Relaxed structures from a DFT study of acac adsorbed on Co/Si-terminated CoSi(100) precovered with 15.4 Si per nm²

They can include metastable forms and reference structures, such as a clean host or a free molecule. Learned potentials proposed many of the starting structures, and made any amorphous part.

A slab (Co64Si88), relaxed in rev-vdW-DF2 with the first 64 atoms held:
152
Lattice="12.4992 0 0 0 12.4992 0 0 0 27.5" pbc="T T F"
Co 0 2.219 6
Co 6.25 2.219 6
Co 3.125 5.344 6
Co 9.374 5.344 6
Co 0 8.469 6
Co 6.25 8.469 6
Co 3.125 11.594 6
Co 9.374 11.594 6
Si 0.983 0 6.055
Si 7.232 0 6.055
Si 4.107 3.125 6.055
Si 10.357 3.125 6.055
Si 0.983 6.25 6.055
Si 7.232 6.25 6.055
Si 4.107 9.374 6.055
Si 10.357 9.374 6.055
Si 4.687 0.58 6.874
Si 10.937 0.58 6.874
Co 2.468 1.562 6.929
Co 8.718 1.562 6.929
Si 1.562 3.704 6.874
Si 7.812 3.704 6.874
Co 5.593 4.687 6.929
Co 11.842 4.687 6.929
Si 4.687 6.829 6.874
Si 10.937 6.829 6.874
Co 2.468 7.812 6.929
Co 8.718 7.812 6.929
Si 1.562 9.954 6.874
Si 7.812 9.954 6.874
Co 5.593 10.937 6.929
Co 11.842 10.937 6.929
Co 4.687 2.468 8.21
Co 10.937 2.468 8.21
Co 1.562 5.593 8.21
Co 7.812 5.593 8.21
Co 4.687 8.718 8.21
Co 10.937 8.718 8.21
Co 1.562 11.842 8.21
Co 7.812 11.842 8.21
Si 0.58 1.562 8.264
Si 6.829 1.562 8.264
Si 3.704 4.687 8.264
Si 9.954 4.687 8.264
Si 0.58 7.812 8.264
Si 6.829 7.812 8.264
Si 3.704 10.937 8.264
Si 9.954 10.937 8.264
Co 5.344 0 9.138
Co 11.594 0 9.138
Si 3.125 0.983 9.084
Si 9.374 0.983 9.084
Co 2.219 3.125 9.138
Co 8.469 3.125 9.138
Si 0 4.107 9.084
Si 6.25 4.107 9.084
Co 5.344 6.25 9.138
Co 11.594 6.25 9.138
Si 3.125 7.232 9.084
Si 9.374 7.232 9.084
Co 2.219 9.374 9.138
Co 8.469 9.374 9.138
Si 0 10.357 9.084
Si 6.25 10.357 9.084
Co 6.251 2.223 10.424
Co 12.497 2.21 10.423
Co 3.124 5.34 10.428
Co 9.376 5.335 10.446
Co 6.246 8.459 10.432
Co 12.497 8.454 10.427
Co 3.122 11.574 10.424
Co 9.376 11.591 10.438
Si 7.238 0.009 10.477
Si 4.117 3.138 10.476
Si 10.36 3.13 10.498
Si 0.978 6.244 10.482
Si 7.233 6.245 10.497
Si 4.117 9.373 10.495
Si 10.359 9.374 10.49
Si 0.976 12.486 10.463
Si 4.7 0.577 11.283
Si 10.941 0.572 11.3
Co 2.486 1.551 11.271
Co 8.726 1.567 11.331
Si 1.561 3.703 11.281
Si 7.812 3.722 11.302
Si 4.697 6.829 11.304
Si 10.948 6.813 11.307
Co 2.496 7.804 11.312
Co 8.731 7.803 11.319
Si 1.563 9.94 11.282
Si 7.818 9.963 11.281
Co 5.604 10.945 11.335
Co 5.608 4.7 11.359
Co 11.836 4.682 11.412
Co 11.823 10.938 11.376
Co 1.549 11.812 12.642
Si 0.62 1.518 12.7
Si 6.804 1.563 12.744
Co 10.992 2.413 12.682
Co 4.705 2.474 12.65
Si 3.705 4.666 12.727
Co 1.556 5.58 12.675
Co 7.788 5.606 12.739
Si 0.613 7.77 12.722
Co 4.729 8.685 12.713
Co 10.992 8.671 12.683
Co 7.823 11.894 12.681
Si 9.953 4.642 12.815
Si 6.832 7.766 12.768
Si 3.719 10.885 12.751
Si 9.957 10.917 12.802
Si 3.117 0.851 13.328
Co 2.278 3.008 13.444
Si 3.117 7.151 13.43
Si 9.396 7.176 13.428
Si 6.311 10.346 13.426
Si 9.415 0.934 13.462
Co 8.441 3.044 13.503
Si 0.08 3.989 13.539
Si 6.269 3.981 13.536
Co 2.205 9.296 13.51
Co 8.459 9.297 13.451
Si 0.039 10.251 13.469
Co 5.251 12.46 13.579
Co 5.225 6.116 13.658
Co 11.544 6.193 13.686
Co 11.585 12.437 13.698
Si 7.487 0.075 14.971
Si 11.642 2.23 15.04
Si 3.954 2.534 14.985
Si 1.497 11.873 15.037
Si 1.397 5.517 15.084
Si 7.855 6.121 15.135
Si 11.543 8.525 15.079
Si 5.398 9.099 15.217
Si 7.425 2.372 15.529
Si 9.59 3.22 15.549
Si 10.201 5.487 15.477
Si 7.63 8.414 15.493
Si 3.166 8.534 15.522
Si 9.54 9.697 15.465
Si 10.097 11.991 15.493
Si 3.764 0.227 15.602
Si 1.369 3.201 15.615
Si 3.669 6.238 15.642
Si 1.142 9.642 15.715
Si 5.776 5.18 15.765
Si 5.652 11.386 15.805
Si 12.181 0.333 16.266
Si 12.121 6.59 16.276
Si 5.486 3.087 16.779
